Relaxed crystal structures

Cs3MnI5 (I4/mcm), relaxed in r2SCAN+U:
{"group": "I4/mcm", "cell": {"a": 10.293, "c": 16.707}, "sites": [["Cs", "4a", 0, 0, 0.25], ["Cs", "8h", 0.1554, 0.6554, 0], ["Mn", "4b", 0, 0.5, 0.25], ["I", "4c", 0, 0, 0], ["I", "16l", 0.1487, 0.6487, 0.3477]]}

KMnI3 (Pnma), relaxed in r2SCAN+U:
{"group": "Pnma", "cell": {"a": 10.24, "b": 4.377, "c": 16.38}, "sites": [["Mn", "4c", 0.1634, 0.25, 0.0538], ["K", "4c", 0.4416, 0.25, 0.8241], ["I", "4c", 0.2804, 0.25, 0.2098], ["I", "4c", 0.1703, 0.25, 0.4912], ["I", "4c", 0.0202, 0.25, 0.8972]]}

BaMnI4 (I41/amd), relaxed in r2SCAN+U:
{"group": "I4_1/amd", "origin": 2, "cell": {"a": 11.065, "c": 9.583}, "sites": [["Ba", "4a", 0, 0.75, 0.125], ["Mn", "4b", 0, 0.25, 0.375], ["I", "16h", 0, 0.0644, 0.1901]]}

Na2Mn3I8 (R-3m), relaxed in r2SCAN+U:
{"group": "R-3m", "cell": {"a": 8.493, "c": 22.831}, "sites": [["Mn", "9e", 0.5, 0, 0], ["Na", "6c", 0, 0, 0.1645], ["I", "6c", 0, 0, 0.405], ["I", "18h", 0.8287, 0.1713, 0.0729]]}

Cd2MnI6 (Pm), relaxed in r2SCAN+U:
{"group": "Pm", "cell": {"a": 7.441, "b": 12.94, "c": 7.499, "beta": 109.94}, "sites": [["Cd", "2c", 0, 0.3352, 0], ["Cd", "2c", 0.5305, 0.1737, -0.002], ["Mn", "1b", 0.5125, 0.5, 0.0137], ["Mn", "1a", 0.1467, 0, 0.3713], ["I", "1a", 0.7549, 0, 0.2731], ["I", "2c", 0.7601, 0.3396, 0.2546], ["I", "2c", 0.2872, 0.1759, 0.2681], ["I", "1b", 0.2581, 0.5, 0.2414], ["I", "1a", 0.2702, 0, 0.7702], ["I", "2c", 0.2671, 0.3375, 0.7752], ["I", "2c", 0.7765, 0.1687, 0.7791], ["I", "1b", 0.7456, 0.5, 0.7664]]}

Na2Mn5I12 (P2/m), relaxed in r2SCAN+U:
{"group": "P2/m", "cell": {"a": 7.362, "b": 12.756, "c": 7.838, "beta": 109.68}, "sites": [["Na", "1a", 0, 0, 0], ["Na", "1g", 0.5, 0, 0.5], ["Mn", "1e", 0.5, 0.5, 0], ["Mn", "2i", 0, 0.3385, 0], ["Mn", "2j", 0.5, 0.1697, 0], ["I", "2m", 0.7306, 0, 0.2317], ["I", "4o", 0.2584, 0.179, 0.2296], ["I", "4o", 0.7504, 0.3353, 0.2231], ["I", "2n", 0.2493, 0.5, 0.2252]]}
